Relaxed structures: amorphous Sn76Si24 oxide

A learned potential made each cell by melting and quenching, and DFT then relaxed it at 0 K.

A cell of the glass, with its volume free (O66Si8Sn25), relaxed in r2SCAN+rVV10:
99
Lattice="10.8393 0 0 0 10.8393 0 0 0 10.8393" pbc="T T T"
Sn 4.795 7.021 0.014
O 9.46 0.641 0.057
O 5.586 5.183 0.207
O 0.102 7.86 0.268
Sn 7.696 1.519 0.573
Sn 4.353 3.189 0.599
O 3.674 1.293 0.689
O 6.74 10.665 0.715
O 8.785 3.269 0.84
O 6.155 8.075 0.907
O 8.677 8.761 1.006
O 1.19 1.473 1.131
O 3.2 7.6 1.117
Sn 10.448 9.788 1.099
O 6.24 2.823 1.239
Sn 0.046 3.388 1.254
Sn 7.302 4.691 1.283
Sn 9.733 6.752 1.433
Si 7.128 9.257 1.425
O 1.665 9.601 1.673
O 10.815 5.215 1.922
O 3.611 4.041 2.145
O 8.014 6.256 2.326
Si 2.976 8.755 2.292
O 4.013 9.994 2.344
Sn 2.648 0.681 2.395
O 10.348 10.75 2.777
O 8.163 1.336 2.925
O 10.449 7.988 2.867
O 10.558 2.623 3.025
O 7.16 9.492 3.048
O 6.388 4.647 3.135
Si 9.769 1.288 3.402
O 3.746 1.789 3.687
Sn 4.762 3.551 3.703
O 5.629 7.286 3.669
O 2.966 8.07 3.741
O 1.911 10.82 4.149
Sn 7.032 0.235 4.24
Sn 7.215 6.325 4.253
Si 10.066 7.829 4.423
O 6.321 2.415 4.6
O 9.175 6.517 4.707
O 5.176 10.509 4.728
Sn 4.607 8.502 4.802
O 9.872 0.98 4.976
O 3.936 4.723 4.974
O 9.281 9.153 5.012
O 0.634 8.135 5.319
Sn 3.418 0.599 5.441
Sn 0.285 10.363 5.449
O 8.681 3.211 5.712
Si 7.094 3.38 5.701
O 6.748 4.966 5.724
O 6.959 7.82 6.037
O 7.589 10.772 6.136
Si 3.697 5.57 6.287
O 4.46 7.059 6.252
O 3.525 9.519 6.281
O 3.627 2.3 6.411
O 2.124 5.87 6.363
O 0.351 2.937 6.512
O 1.625 0.486 6.569
Si 9.69 3.064 7.007
Sn 8.486 8.917 7.002
O 6.475 2.665 7.073
Sn 0.928 7.17 7.123
O 9.805 7.191 7.312
O 10.373 9.859 7.302
Sn 1.944 2.294 7.522
O 4.649 5.105 7.574
Sn 6.057 6.806 7.597
O 9.096 1.717 7.807
Sn 7.09 0.809 7.931
O 5.643 10.337 7.972
O 9.481 4.267 8.056
O 2.174 4.112 8.265
O 2.03 8.365 8.255
Sn 3.853 9.655 8.29
O 7.714 7.628 8.518
O 3.172 0.761 8.594
Sn 5.774 3.709 8.62
O 6.993 5.25 8.594
O 8.285 10.207 8.699
Sn 8.997 6.003 8.786
Sn 10.099 0.301 8.902
O 0.536 6.093 9.036
O 4.863 7.757 8.97
O 0.754 1.668 9.12
O 6.874 2.071 9.548
O 4.174 3.176 9.538
Si 1.711 4.983 9.506
O 2.838 6.136 10.004
O 0.601 10.066 10.108
Sn 1.851 7.996 10.242
O 3.188 9.56 10.217
Sn 2.15 0.649 10.279
O 1.358 3.965 10.716
O 8.703 5.815 10.746

A cell of the glass, with its volume free (O66Si8Sn25), relaxed in r2SCAN+rVV10:
99
Lattice="10.9936 0 0 0 10.9936 0 0 0 10.9936" pbc="T T T"
O 7.678 5.095 0.102
Si 8.911 6.083 0.333
O 2.73 1.334 0.365
Sn 0.437 1.913 0.474
Sn 7.68 3.154 0.468
O 8.581 7.62 0.579
O 7.688 1.154 0.679
O 2.236 6.804 0.889
O 2.929 9.778 0.917
O 0.259 8.981 1.259
Sn 7.14 8.642 1.503
Sn 4.377 0.052 1.563
O 9.744 5.369 1.627
O 4.928 1.992 1.717
O 1.196 3.251 1.731
Sn 0.827 5.183 1.948
O 0.296 0.683 2.08
Sn 1.937 8.355 2.087
O 5.475 9.545 2.176
O 8.283 10.015 2.345
O 7.425 3.62 2.438
Sn 10.171 9.861 2.592
O 5.157 5.132 2.688
O 0.734 6.93 2.964
O 7.132 7.33 2.962
O 3.743 7.542 3.008
O 9.791 2.485 3.089
Sn 5.519 3.258 3.166
O 2.63 5.133 3.176
Si 0.002 1.529 3.472
Sn 9.036 4.293 3.532
Si 4.038 5.98 3.491
O 3.915 0.074 3.598
O 0.087 4.643 3.94
O 1.964 9.316 3.874
O 3.757 2.958 4.179
O 10.52 0.148 4.254
O 1.305 2.048 4.29
O 10.153 8.639 4.313
Sn 4.054 9.149 4.281
O 9.021 6.172 4.417
O 6.247 1.973 4.458
Sn 1.97 3.958 4.693
Sn 10.926 6.724 4.794
Sn 7.722 7.827 4.763
O 5.774 8.49 5.043
O 4.372 5.978 5.059
Sn 3.315 1.257 5.175
O 8.32 3.499 5.187
Si 7.429 2.189 5.54
Sn 0.46 9.865 5.572
O 1.602 5.686 5.669
O 8.224 0.82 5.838
O 8.171 9.16 6.134
O 2.092 10.886 6.124
O 0.886 8.018 6.204
O 3.537 8.556 6.196
O 4.683 0.344 6.315
O 2.527 2.838 6.337
O 7.091 6.576 6.319
Sn 5.082 7.192 6.542
Si 8.615 10.556 6.818
O 6.764 2.644 6.97
O 10.183 6.331 6.954
O 10.236 10.5 7.004
Sn 1.225 6.475 7.462
Sn 3.653 10.149 7.507
O 4.188 6.03 7.862
Sn 8.423 6.187 7.868
O 9.036 3.92 8.043
O 1.085 4.544 8.101
O 5.416 8.789 8.108
Si 7.472 3.389 8.18
Sn 2.345 2.833 8.267
O 7.883 10.807 8.27
O 6.802 4.875 8.444
O 2.802 0.865 8.62
O 7.768 7.766 8.777
O 4.204 3.213 8.867
O 2.773 9.267 9.012
O 1.61 7.064 9.257
Sn 10.555 4.164 9.445
Si 6.344 8.238 9.355
O 7.297 2.425 9.467
Sn 5.064 5.273 9.52
O 0.884 2.622 9.594
O 9.608 5.953 9.756
Sn 7.126 0.366 9.966
O 5.628 7.065 10.228
Sn 2.063 10.65 10.179
O 3.259 5.058 10.326
O 0.227 0.199 10.451
O 5.129 0.552 10.478
Si 2.044 6.088 10.456
O 6.707 9.399 10.52
Sn 4.324 2.41 10.717
O 9.72 3.019 10.938
O 0.763 5.136 10.857
O 5.619 3.857 10.99

A cell of the glass, with its volume free (O66Si8Sn25), relaxed in r2SCAN+rVV10:
99
Lattice="10.8382 0 0 0 10.8382 0 0 0 10.8382" pbc="T T T"
O 3.425 4.326 0.07
O 4.23 7.77 0.058
Sn 1.591 3.358 0.208
O 3.595 0.363 0.273
O 8.481 10.44 0.37
Si 1.992 0.062 0.462
Si 4.919 1.288 0.47
O 8.513 6.768 0.735
O 7.958 4.214 0.78
Si 9.275 3.267 0.861
O 10.747 4.063 1.147
O 1.525 1.538 1.163
O 1.69 9.588 1.351
O 2.241 5.987 1.584
Si 4.822 7.872 1.583
O 5.845 0.514 1.657
O 4.553 2.521 1.654
O 6.327 8.391 1.919
Sn 7.396 10.025 1.912
O 8.991 2.132 1.959
Sn 3.846 4.603 2.011
O 4.968 6.319 2.101
O 10.78 7.085 2.312
O 2.058 3.637 2.444
Sn 0.214 9.088 2.514
O 3.819 8.556 2.597
O 9.01 8.924 2.562
Sn 8.742 6.869 2.701
Sn 0.628 5.213 2.766
O 0.145 0.226 2.972
O 3.093 0.292 3.122
O 9.412 4.926 3.164
Sn 1.792 1.749 3.287
Sn 5.02 1.438 3.425
O 7.058 5.879 3.472
O 7.679 0.153 3.669
Sn 9.416 1.214 3.7
O 4.176 4.872 3.944
O 0.292 2.635 4.174
Sn 5.311 6.601 4.24
Sn 3.228 9.419 4.245
O 6.135 3.011 4.293
O 1.22 8.719 4.258
O 5.192 10.485 4.332
Sn 7.855 4.267 4.385
O 3.521 2.329 4.502
O 1.081 5.553 4.654
O 9.362 7.278 4.652
O 8.813 2.689 5.003
O 6.548 8.059 4.983
O 3.725 7.575 5.054
Sn 0.397 7.216 5.441
O 10.132 0.52 5.5
Sn 6.744 10.088 5.511
Sn 4.492 3.719 5.667
O 8.017 5.176 6.092
O 5.208 5.651 6.102
O 3.021 10.093 6.067
Sn 10.47 2.426 6.159
Sn 8.061 7.141 6.322
O 8.383 9.192 6.27
O 7.577 0.882 6.374
O 1.577 2.241 6.737
O 2.884 4.708 6.685
Sn 3.578 6.696 6.917
O 10.007 7.097 7.126
O 1.655 7.29 7.054
O 5.001 2.621 7.193
O 5.513 10.557 7.165
Sn 9.253 10.652 7.262
Si 3.987 10.018 7.364
O 0.375 9.817 7.461
O 10.375 3.941 7.631
O 6.838 7.383 7.792
O 4.226 8.458 7.855
O 10.279 1.384 7.971
Sn 6.454 1.558 8.025
Sn 1.643 3.906 7.963
Sn 1.38 0.671 8.238
O 7.872 2.985 8.151
O 3.254 0.116 8.423
Sn 0.188 8.126 8.519
O 7.833 0.14 8.753
Si 9.116 3.722 8.803
O 3.931 6.178 8.85
O 9.259 8.966 9.093
O 1.897 2.439 9.307
Sn 5.612 7.454 9.275
O 8.792 5.225 9.369
O 1.276 4.98 9.621
Si 8.017 9.744 9.816
O 5.687 1.622 9.961
O 1.294 7.764 10.04
O 1.052 10.726 10.015
O 9.667 2.877 10.14
O 6.598 9.019 10.068
O 6.339 5.915 10.314
Sn 2.63 6.369 10.425
Si 7.858 5.585 10.688

A cell of the glass, with its volume free (O66Si8Sn25), relaxed in r2SCAN+rVV10:
99
Lattice="10.8858 0 0 0 10.8858 0 0 0 10.8858" pbc="T T T"
Sn 5.346 4.195 0.115
Sn 10.567 6.72 0.095
O 3.296 4.575 0.185
O 6.821 9.242 0.277
O 8.452 0.213 0.595
Sn 10.283 9.99 0.758
O 6.165 5.972 0.864
Sn 2.789 8.983 0.906
O 4.213 10.377 1.09
O 0.867 5.388 1.181
O 1.012 7.949 1.423
O 9.156 5.824 1.454
Si 7.57 10.063 1.529
O 1.054 2.766 1.732
O 8.941 2.674 1.776
O 3.92 2.087 1.911
O 5.771 3.895 2.127
Sn 10.249 4.18 2.182
Si 3.933 0.532 2.284
O 8.774 9.19 2.271
Sn 7.285 5.409 2.389
O 6.445 10.612 2.496
O 10.716 10.846 2.461
O 2.383 10.868 2.709
O 3.316 5.439 2.763
O 3.143 8.215 2.75
Sn 1.722 6.554 2.874
Sn 1.035 1.425 3.24
Sn 3.924 3.655 3.175
O 6.476 6.817 3.427
O 8.508 4.404 3.558
O 0.407 5.221 3.738
O 4.406 0.295 3.884
O 10.432 2.761 3.942
O 8.424 0.457 4.089
Sn 9.842 9.885 4.101
O 2.254 2.814 4.162
O 0.272 8.327 4.224
Sn 3.355 9.477 4.269
Sn 8.319 2.529 4.366
O 6.323 1.944 4.539
O 5.256 8.933 4.527
Sn 6.434 10.777 4.501
O 0.461 0.333 4.849
Si 6.273 7.637 4.773
O 4.691 4.268 4.889
O 2.358 6.965 4.911
O 7.651 8.516 5.027
Sn 0.694 3.828 5.28
Si 1.226 8.032 5.55
O 2.198 9.343 5.824
O 7.459 3.787 5.866
O 5.543 6.813 5.957
Sn 3.86 5.777 6.148
O 9.279 2.004 6.16
O 9.687 9.923 6.218
Sn 5.609 2.96 6.252
O 2.069 4.749 6.358
O 6.618 10.577 6.443
Sn 10.728 0.75 6.74
O 1.129 2.341 6.741
O 4.081 1.717 6.772
O 10.346 4.577 6.783
O 0.39 7.476 6.775
Sn 7.966 9.203 6.983
O 4.431 4.262 7.413
O 8.281 7.303 7.353
Sn 8.644 3.428 7.486
Sn 2.847 2.909 7.744
O 2.965 6.704 7.716
Sn 0.767 5.872 7.839
O 6.716 2.325 7.882
O 0.799 10.83 8.248
O 7.768 4.89 8.441
Si 8.405 6.352 8.636
O 9.36 2.083 8.768
O 8.147 10.037 8.797
O 1.874 4.358 8.905
O 5.81 8.801 8.923
O 9.986 6.075 9.071
Si 6.127 2.041 9.358
O 5.162 5.692 9.497
O 2.047 1.882 9.634
Sn 3.206 6.111 9.613
Si 6.751 9.949 9.585
Si 1.154 0.495 9.703
O 4.708 2.77 9.678
O 1.337 6.77 9.713
O 6.046 0.491 9.757
O 7.841 7.018 9.971
Sn 5.96 7.385 10.341
O 7.065 2.863 10.474
O 9.947 8.523 10.479
O 10.738 0.849 10.649
O 1.643 10.129 10.646
Sn 9.084 2.191 10.74
O 10.412 3.764 10.716
Sn 1.519 3.578 10.838
O 3.901 7.671 10.781
